Relaxed crystal structures

Zn7MnV16O48 (C2/m), relaxed in r2SCAN:
{"group": "C2/m", "cell": {"a": 13.281, "b": 13.911, "c": 9.272, "beta": 110.66}, "sites": [["Mn", "2a", 0, 0, 0], ["Zn", "2b", 0, 0.5, 0], ["Zn", "4g", 0, 0.2505, 0], ["Zn", "4h", 0, 0.1234, 0.5], ["Zn", "4h", 0, 0.3746, 0.5], ["V", "4i", 0.3303, 0, 0.1947], ["V", "4i", 0.828, 0, 0.1959], ["V", "8j", 0.33, 0.2501, 0.1954], ["V", "8j", 0.3304, 0.1254, 0.6952], ["V", "8j", 0.3294, 0.3752, 0.6944], ["O", "4i", 0.3645, 0, 0.0375], ["O", "4i", 0.8594, 0, 0.0365], ["O", "8j", 0.3638, 0.2508, 0.0379], ["O", "8j", 0.3635, 0.1253, 0.537], ["O", "8j", 0.3635, 0.3754, 0.5376], ["O", "4i", 0.2174, 0, 0.3066], ["O", "4i", 0.7153, 0, 0.306], ["O", "8j", 0.2163, 0.2498, 0.3066], ["O", "8j", 0.2175, 0.1252, 0.8058], ["O", "8j", 0.2158, 0.3749, 0.8062], ["O", "4i", 0.4444, 0, 0.3457], ["O", "4i", 0.9439, 0, 0.3453], ["O", "8j", 0.4443, 0.2506, 0.346], ["O", "8j", 0.4448, 0.1258, 0.8455], ["O", "8j", 0.4438, 0.3762, 0.8462]]}

NaGdZn6V16O48 (C2), relaxed in r2SCAN:
{"group": "C2", "cell": {"a": 13.423, "b": 14.034, "c": 9.307, "beta": 111.44}, "sites": [["Gd", "2a", 0, -0.0053, 0], ["Na", "2a", 0, 0.2598, 0], ["Zn", "2a", 0, 0.5026, 0], ["Zn", "2a", 0, 0.7396, 0], ["Zn", "2b", 0, 0.1518, 0.5], ["Zn", "2b", 0, 0.3856, 0.5], ["Zn", "2b", 0, 0.6261, 0.5], ["Zn", "2b", 0, 0.8688, 0.5], ["V", "4c", 0.8262, -0.0027, 0.2032], ["V", "4c", 0.8275, 0.2522, 0.1971], ["V", "4c", 0.8251, 0.5019, 0.1896], ["V", "4c", 0.8239, 0.7487, 0.1905], ["V", "4c", 0.8341, 0.1266, 0.6911], ["V", "4c", 0.8299, 0.3768, 0.6905], ["V", "4c", 0.3242, 0.1251, 0.691], ["V", "4c", 0.8261, 0.8728, 0.6882], ["O", "4c", 0.8421, -0.0012, 0.0308], ["O", "4c", 0.844, 0.2502, 0.0317], ["O", "4c", 0.8676, 0.5037, 0.0432], ["O", "4c", 0.8673, 0.7482, 0.0443], ["O", "4c", 0.8681, 0.125, 0.5346], ["O", "4c", 0.8593, 0.3796, 0.5297], ["O", "4c", 0.8591, 0.625, 0.5364], ["O", "4c", 0.861, 0.8714, 0.5344], ["O", "4c", 0.723, 0.0006, 0.3141], ["O", "4c", 0.7217, 0.2497, 0.3117], ["O", "4c", 0.7039, 0.4997, 0.2978], ["O", "4c", 0.7073, 0.75, 0.3054], ["O", "4c", 0.7218, 0.1254, 0.8054], ["O", "4c", 0.7215, 0.3729, 0.8045], ["O", "4c", 0.7092, 0.6249, 0.7915], ["O", "4c", 0.7175, 0.8773, 0.8035], ["O", "4c", 0.9461, -0.0128, 0.3371], ["O", "4c", 0.9483, 0.2594, 0.3413], ["O", "4c", 0.9372, 0.5048, 0.348], ["O", "4c", 0.9364, 0.7479, 0.3486], ["O", "4c", 0.9498, 0.1252, 0.8376], ["O", "4c", 0.9433, 0.3906, 0.8356], ["O", "4c", 0.9381, 0.6246, 0.8446], ["O", "4c", 0.9415, 0.8619, 0.8411]]}

NaGdZn6V16O48 (P1), relaxed in r2SCAN:
{"group": "P1", "cell": {"a": 9.697, "b": 9.711, "c": 9.293, "alpha": 75.31, "beta": 104.58, "gamma": 87.29}, "sites": [["Gd", "1a", 0.0095, 0.9795, 0.0422], ["Na", "1a", 0.2561, 0.263, -0.0124], ["Zn", "1a", 0.5032, 0.5009, -0.0004], ["Zn", "1a", 0.7397, 0.7355, 0.0032], ["Zn", "1a", 0.1546, 0.1519, 0.5056], ["Zn", "1a", 0.3833, 0.3891, 0.4992], ["Zn", "1a", 0.6235, 0.6273, 0.4989], ["Zn", "1a", 0.8673, 0.8685, 0.4984], ["V", "1a", 0.8225, 0.1704, 0.1949], ["V", "1a", 0.1695, 0.8265, 0.7919], ["V", "1a", 0.0804, 0.4228, 0.1985], ["V", "1a", 0.4273, 0.0786, 0.8053], ["V", "1a", 0.3242, 0.6789, 0.1862], ["V", "1a", 0.676, 0.3277, 0.8086], ["V", "1a", 0.5719, 0.9249, 0.1882], ["V", "1a", 0.9247, 0.5721, 0.8083], ["V", "1a", 0.959, 0.2864, 0.697], ["V", "1a", 0.2982, 0.9632, 0.3136], ["V", "1a", 0.2049, 0.5481, 0.6903], ["V", "1a", 0.5476, 0.2071, 0.3097], ["V", "1a", 0.4504, 0.8015, 0.6921], ["V", "1a", 0.8007, 0.4452, 0.3113], ["V", "1a", 0.7061, 0.0459, 0.6952], ["V", "1a", 0.0456, 0.6921, 0.3182], ["O", "1a", 0.8416, 0.1583, 0.0225], ["O", "1a", 0.1526, 0.8433, 0.9639], ["O", "1a", 0.0974, 0.4075, 0.033], ["O", "1a", 0.4072, 0.0918, 0.9711], ["O", "1a", 0.3711, 0.6357, 0.0429], ["O", "1a", 0.6384, 0.369, 0.9588], ["O", "1a", 0.6128, 0.8786, 0.0418], ["O", "1a", 0.8812, 0.6155, 0.9547], ["O", "1a", 0.9943, 0.2534, 0.5395], ["O", "1a", 0.2615, 0.9941, 0.4704], ["O", "1a", 0.2342, 0.5269, 0.5245], ["O", "1a", 0.516, 0.2427, 0.4659], ["O", "1a", 0.4807, 0.7684, 0.5338], ["O", "1a", 0.763, 0.485, 0.4618], ["O", "1a", 0.7371, 0.0081, 0.5398], ["O", "1a", 0.0099, 0.7274, 0.4717], ["O", "1a", 0.7253, 0.2736, 0.3151], ["O", "1a", 0.2781, 0.7246, 0.6862], ["O", "1a", 0.973, 0.5209, 0.3176], ["O", "1a", 0.5347, 0.9685, 0.6952], ["O", "1a", 0.1847, 0.8131, 0.2821], ["O", "1a", 0.7854, 0.2145, 0.6888], ["O", "1a", 0.4653, 0.0384, 0.3128], ["O", "1a", 0.0478, 0.4501, 0.7032], ["O", "1a", 0.8469, 0.4035, 0.8054], ["O", "1a", 0.4008, 0.848, 0.1955], ["O", "1a", 0.0932, 0.6531, 0.8006], ["O", "1a", 0.6517, 0.0932, 0.1903], ["O", "1a", 0.3351, 0.916, 0.7913], ["O", "1a", 0.9177, 0.3304, 0.2077], ["O", "1a", 0.5962, 0.1593, 0.8056], ["O", "1a", 0.1587, 0.5959, 0.1984], ["O", "1a", 0.9339, 0.0347, 0.3206], ["O", "1a", 0.0433, 0.9361, 0.6527], ["O", "1a", 0.209, 0.3112, 0.3443], ["O", "1a", 0.3134, 0.2085, 0.6626], ["O", "1a", 0.4388, 0.5709, 0.347], ["O", "1a", 0.5643, 0.4441, 0.6521], ["O", "1a", 0.6837, 0.8113, 0.3467], ["O", "1a", 0.8095, 0.6826, 0.6504], ["O", "1a", 0.0632, 0.1636, 0.8453], ["O", "1a", 0.1884, 0.0865, 0.1686], ["O", "1a", 0.3364, 0.4496, 0.8319], ["O", "1a", 0.4471, 0.331, 0.1607], ["O", "1a", 0.5634, 0.684, 0.8441], ["O", "1a", 0.6873, 0.5583, 0.1554], ["O", "1a", 0.817, 0.9291, 0.8493], ["O", "1a", 0.9113, 0.7895, 0.1666]]}

NaGdZn6V16O48 (P1), relaxed in r2SCANh:
{"group": "P1", "cell": {"a": 9.828, "b": 9.842, "c": 9.467, "alpha": 80.1, "beta": 99.64, "gamma": 87.35}, "sites": [["Gd", "1a", 0.0066, 0.985, 0.0289], ["Na", "1a", 0.253, 0.2652, -0.0131], ["Zn", "1a", 0.4989, 0.5, -0.0025], ["Zn", "1a", 0.7323, 0.7288, 0.0064], ["Zn", "1a", 0.1622, 0.1555, 0.5061], ["Zn", "1a", 0.3839, 0.3841, 0.5015], ["Zn", "1a", 0.6265, 0.6272, 0.4985], ["Zn", "1a", 0.8747, 0.8771, 0.4942], ["V", "1a", 0.8301, 0.1619, 0.2175], ["V", "1a", 0.1619, 0.839, 0.7577], ["V", "1a", 0.0874, 0.4128, 0.2307], ["V", "1a", 0.4201, 0.0868, 0.7762], ["V", "1a", 0.3343, 0.6677, 0.2224], ["V", "1a", 0.6644, 0.3413, 0.7724], ["V", "1a", 0.5812, 0.9143, 0.2201], ["V", "1a", 0.913, 0.5882, 0.7718], ["V", "1a", 0.9672, 0.2831, 0.7176], ["V", "1a", 0.2804, 0.9755, 0.2792], ["V", "1a", 0.2165, 0.5376, 0.7171], ["V", "1a", 0.5341, 0.2169, 0.28], ["V", "1a", 0.464, 0.7892, 0.7189], ["V", "1a", 0.7873, 0.4552, 0.2835], ["V", "1a", 0.7172, 0.04, 0.7153], ["V", "1a", 0.0284, 0.7106, 0.277], ["O", "1a", 0.8509, 0.157, 0.0498], ["O", "1a", 0.1434, 0.8649, 0.9209], ["O", "1a", 0.1053, 0.4012, 0.0691], ["O", "1a", 0.3938, 0.0997, 0.9354], ["O", "1a", 0.3751, 0.6267, 0.075], ["O", "1a", 0.6273, 0.3786, 0.9242], ["O", "1a", 0.6162, 0.8671, 0.0709], ["O", "1a", 0.867, 0.6325, 0.9176], ["O", "1a", 1.0102, 0.2491, 0.565], ["O", "1a", 0.2426, 1.0011, 0.4356], ["O", "1a", 0.2479, 0.5018, 0.5618], ["O", "1a", 0.5021, 0.253, 0.4352], ["O", "1a", 0.5074, 0.7543, 0.5689], ["O", "1a", 0.7484, 0.4987, 0.4317], ["O", "1a", 0.7462, 0.0002, 0.5607], ["O", "1a", 0.0017, 0.7439, 0.4329], ["O", "1a", 0.708, 0.2885, 0.2882], ["O", "1a", 0.2946, 0.7099, 0.7066], ["O", "1a", 0.9518, 0.5411, 0.28], ["O", "1a", 0.5542, 0.9506, 0.7315], ["O", "1a", 0.1697, 0.8263, 0.2367], ["O", "1a", 0.7959, 0.2092, 0.7059], ["O", "1a", 0.4472, 0.052, 0.2797], ["O", "1a", 0.0568, 0.4444, 0.7345], ["O", "1a", 0.8326, 0.421, 0.7707], ["O", "1a", 0.4097, 0.8352, 0.23], ["O", "1a", 0.0794, 0.67, 0.7651], ["O", "1a", 0.66, 0.0818, 0.214], ["O", "1a", 0.3241, 0.9303, 0.745], ["O", "1a", 0.9296, 0.3158, 0.2492], ["O", "1a", 0.5853, 0.173, 0.7712], ["O", "1a", 0.1716, 0.5849, 0.2407], ["O", "1a", 0.9274, 0.0309, 0.3226], ["O", "1a", 0.0453, 0.9363, 0.6324], ["O", "1a", 0.2091, 0.3107, 0.355], ["O", "1a", 0.3169, 0.2068, 0.649], ["O", "1a", 0.4406, 0.5702, 0.3609], ["O", "1a", 0.5618, 0.4458, 0.636], ["O", "1a", 0.6841, 0.8133, 0.357], ["O", "1a", 0.8129, 0.6866, 0.6295], ["O", "1a", 0.0568, 0.1708, 0.8526], ["O", "1a", 0.1828, 0.0896, 0.1509], ["O", "1a", 0.3334, 0.4527, 0.8503], ["O", "1a", 0.4471, 0.3307, 0.146], ["O", "1a", 0.5571, 0.6826, 0.8624], ["O", "1a", 0.6852, 0.5534, 0.1405], ["O", "1a", 0.8237, 0.9422, 0.8515], ["O", "1a", 0.9056, 0.7964, 0.1415]]}

GdZn7TiV15O48 (P1), relaxed in r2SCAN:
{"group": "P1", "cell": {"a": 9.657, "b": 9.666, "c": 9.311, "alpha": 75.3, "beta": 104.91, "gamma": 86.83}, "sites": [["Gd", "1a", 0.0154, 0.9825, 0.0462], ["Zn", "1a", 0.2589, 0.2628, 0.9962], ["Zn", "1a", 0.5047, 0.5035, 0], ["Zn", "1a", 0.7537, 0.7402, 0.0171], ["Zn", "1a", 0.131, 0.13, 0.4976], ["Zn", "1a", 0.375, 0.3806, 0.4979], ["Zn", "1a", 0.6174, 0.6173, 0.501], ["Zn", "1a", 0.8638, 0.8487, 0.5095], ["V", "1a", 0.8285, 0.1773, 0.1921], ["V", "1a", 0.1783, 0.8284, 0.7973], ["V", "1a", 0.0774, 0.4264, 0.1891], ["V", "1a", 0.4255, 0.0817, 0.8036], ["V", "1a", 0.3238, 0.6786, 0.1835], ["V", "1a", 0.6739, 0.3248, 0.811], ["V", "1a", 0.5826, 0.9178, 0.1973], ["V", "1a", 0.9225, 0.5733, 0.8117], ["V", "1a", 0.9562, 0.2941, 0.6947], ["V", "1a", 0.3078, 0.9595, 0.3136], ["V", "1a", 0.1938, 0.5551, 0.6859], ["V", "1a", 0.5516, 0.2023, 0.3068], ["V", "1a", 0.4583, 0.7992, 0.6942], ["V", "1a", 0.7995, 0.4505, 0.3112], ["V", "1a", 0.7122, 0.0413, 0.6953], ["Ti", "1a", 0.0531, 0.6913, 0.3292], ["O", "1a", 0.8394, 0.1586, 0.0193], ["O", "1a", 0.1614, 0.8476, 0.9678], ["O", "1a", 0.1118, 0.3945, 0.0319], ["O", "1a", 0.3892, 0.1174, 0.9568], ["O", "1a", 0.3701, 0.633, 0.0401], ["O", "1a", 0.6296, 0.3666, 0.9581], ["O", "1a", 0.6105, 0.887, 0.0382], ["O", "1a", 0.8918, 0.6068, 0.9689], ["O", "1a", 0.9908, 0.259, 0.5392], ["O", "1a", 0.2715, 0.9904, 0.4693], ["O", "1a", 0.2304, 0.5278, 0.5252], ["O", "1a", 0.5167, 0.2415, 0.4591], ["O", "1a", 0.4808, 0.7622, 0.5339], ["O", "1a", 0.7597, 0.4809, 0.4658], ["O", "1a", 0.7517, 0.0043, 0.5425], ["O", "1a", 0.0196, 0.7331, 0.492], ["O", "1a", 0.724, 0.2773, 0.3083], ["O", "1a", 0.2867, 0.7186, 0.6988], ["O", "1a", 0.9677, 0.5199, 0.3178], ["O", "1a", 0.5408, 0.9665, 0.6888], ["O", "1a", 0.1954, 0.8179, 0.2781], ["O", "1a", 0.7889, 0.2111, 0.6945], ["O", "1a", 0.4813, 0.0281, 0.319], ["O", "1a", 0.0305, 0.4659, 0.692], ["O", "1a", 0.8425, 0.4043, 0.8094], ["O", "1a", 0.4097, 0.845, 0.1949], ["O", "1a", 0.0878, 0.6619, 0.8019], ["O", "1a", 0.6657, 0.0849, 0.2007], ["O", "1a", 0.349, 0.9114, 0.8016], ["O", "1a", 0.9077, 0.3447, 0.1866], ["O", "1a", 0.596, 0.1555, 0.8063], ["O", "1a", 0.1591, 0.5944, 0.1927], ["O", "1a", 0.9627, 0.0607, 0.3194], ["O", "1a", 0.0648, 0.9538, 0.6571], ["O", "1a", 0.1946, 0.3109, 0.342], ["O", "1a", 0.3124, 0.2003, 0.6489], ["O", "1a", 0.4347, 0.5655, 0.3455], ["O", "1a", 0.5579, 0.4374, 0.6521], ["O", "1a", 0.693, 0.7945, 0.3492], ["O", "1a", 0.7974, 0.6837, 0.6617], ["O", "1a", 0.0752, 0.1836, 0.8491], ["O", "1a", 0.2065, 0.0929, 0.1627], ["O", "1a", 0.311, 0.4369, 0.8365], ["O", "1a", 0.4358, 0.316, 0.1515], ["O", "1a", 0.5744, 0.683, 0.8457], ["O", "1a", 0.6825, 0.5656, 0.1564], ["O", "1a", 0.8242, 0.9254, 0.8503], ["O", "1a", 0.9139, 0.8022, 0.1651]]}

KGdZn6V16O48 (P1), relaxed in r2SCAN:
{"group": "P1", "cell": {"a": 9.868, "b": 9.922, "c": 9.53, "alpha": 80.67, "beta": 99.9, "gamma": 87.37}, "sites": [["Gd", "1a", 0.0007, 0.9786, 0.0297], ["K", "1a", 0.2551, 0.2586, -0.0224], ["Zn", "1a", 0.5038, 0.5022, 0.0003], ["Zn", "1a", 0.7323, 0.72, 0.0111], ["Zn", "1a", 0.1723, 0.1631, 0.5144], ["Zn", "1a", 0.3905, 0.4031, 0.4874], ["Zn", "1a", 0.6305, 0.6337, 0.498], ["Zn", "1a", 0.8744, 0.8759, 0.4977], ["V", "1a", 0.8307, 0.1575, 0.2263], ["V", "1a", 0.1609, 0.8344, 0.7612], ["V", "1a", 0.0857, 0.4113, 0.24], ["V", "1a", 0.4244, 0.0758, 0.7871], ["V", "1a", 0.3317, 0.6712, 0.2235], ["V", "1a", 0.6609, 0.3411, 0.7669], ["V", "1a", 0.5787, 0.9148, 0.2194], ["V", "1a", 0.9134, 0.5845, 0.7729], ["V", "1a", 0.9632, 0.28, 0.7166], ["V", "1a", 0.2774, 0.9771, 0.2844], ["V", "1a", 0.217, 0.5358, 0.7162], ["V", "1a", 0.5341, 0.2181, 0.2846], ["V", "1a", 0.4616, 0.7851, 0.7204], ["V", "1a", 0.7876, 0.4513, 0.288], ["V", "1a", 0.7131, 0.041, 0.7118], ["V", "1a", 0.029, 0.7087, 0.2809], ["O", "1a", 0.851, 0.1515, 0.059], ["O", "1a", 0.1416, 0.8601, 0.9251], ["O", "1a", 0.0957, 0.4067, 0.0758], ["O", "1a", 0.4231, 0.0706, 0.9562], ["O", "1a", 0.3718, 0.6282, 0.0769], ["O", "1a", 0.6269, 0.3769, 0.9204], ["O", "1a", 0.6224, 0.8581, 0.0786], ["O", "1a", 0.8644, 0.6316, 0.9161], ["O", "1a", 1.0103, 0.2483, 0.5652], ["O", "1a", 0.2458, 1.0049, 0.4427], ["O", "1a", 0.2473, 0.4932, 0.5627], ["O", "1a", 0.4976, 0.2536, 0.4391], ["O", "1a", 0.5076, 0.7514, 0.571], ["O", "1a", 0.7459, 0.5008, 0.4323], ["O", "1a", 0.7428, -0.0021, 0.5587], ["O", "1a", -0.0007, 0.7431, 0.4353], ["O", "1a", 0.711, 0.284, 0.3002], ["O", "1a", 0.2899, 0.7099, 0.697], ["O", "1a", 0.9513, 0.5386, 0.2863], ["O", "1a", 0.5528, 0.947, 0.7302], ["O", "1a", 0.1707, 0.8223, 0.2439], ["O", "1a", 0.7889, 0.2115, 0.6962], ["O", "1a", 0.4385, 0.0601, 0.2731], ["O", "1a", 0.0628, 0.4353, 0.7454], ["O", "1a", 0.8316, 0.4199, 0.7675], ["O", "1a", 0.407, 0.8387, 0.23], ["O", "1a", 0.0801, 0.6646, 0.7675], ["O", "1a", 0.6579, 0.081, 0.2186], ["O", "1a", 0.3247, 0.9215, 0.7529], ["O", "1a", 0.9312, 0.3113, 0.2591], ["O", "1a", 0.58, 0.1743, 0.763], ["O", "1a", 0.1728, 0.5831, 0.2493], ["O", "1a", 0.9247, 0.0255, 0.3306], ["O", "1a", 0.0426, 0.9296, 0.6381], ["O", "1a", 0.2138, 0.3106, 0.3598], ["O", "1a", 0.3021, 0.1934, 0.6859], ["O", "1a", 0.4426, 0.576, 0.3611], ["O", "1a", 0.5604, 0.4494, 0.633], ["O", "1a", 0.6781, 0.8165, 0.361], ["O", "1a", 0.8155, 0.6836, 0.6296], ["O", "1a", 0.0403, 0.1597, 0.8495], ["O", "1a", 0.1684, 0.0836, 0.1606], ["O", "1a", 0.3426, 0.4659, 0.8471], ["O", "1a", 0.4582, 0.3389, 0.1528], ["O", "1a", 0.5545, 0.6808, 0.8656], ["O", "1a", 0.6864, 0.5454, 0.1409], ["O", "1a", 0.8212, 0.9476, 0.8487], ["O", "1a", 0.906, 0.7901, 0.1425]]}

EuZn7V16O48 (C2/m), relaxed in r2SCAN:
{"group": "C2/m", "cell": {"a": 13.396, "b": 13.985, "c": 9.298, "beta": 111.48}, "sites": [["Eu", "2a", 0, 0, 0], ["Zn", "2b", 0, 0.5, 0], ["Zn", "4g", 0, 0.2583, 0], ["Zn", "4h", 0, 0.1275, 0.5], ["Zn", "4h", 0, 0.3779, 0.5], ["V", "4i", 0.3248, 0, 0.1878], ["V", "4i", 0.8236, 0, 0.2017], ["V", "8j", 0.3292, 0.2491, 0.1962], ["V", "8j", 0.3277, 0.1263, 0.6911], ["V", "8j", 0.3298, 0.372, 0.6912], ["O", "4i", 0.3711, 0, 0.044], ["O", "4i", 0.8368, 0, 0.0297], ["O", "8j", 0.3614, 0.2488, 0.0394], ["O", "8j", 0.3611, 0.1213, 0.5346], ["O", "8j", 0.3635, 0.377, 0.535], ["O", "4i", 0.1983, 0, 0.2849], ["O", "4i", 0.7161, 0, 0.3049], ["O", "8j", 0.2209, 0.2505, 0.3181], ["O", "8j", 0.2169, 0.1267, 0.8003], ["O", "8j", 0.2181, 0.3747, 0.8045], ["O", "4i", 0.4359, 0, 0.3477], ["O", "4i", 0.946, 0, 0.3391], ["O", "8j", 0.4445, 0.2476, 0.3478], ["O", "8j", 0.442, 0.1274, 0.8441], ["O", "8j", 0.4448, 0.3576, 0.841]]}
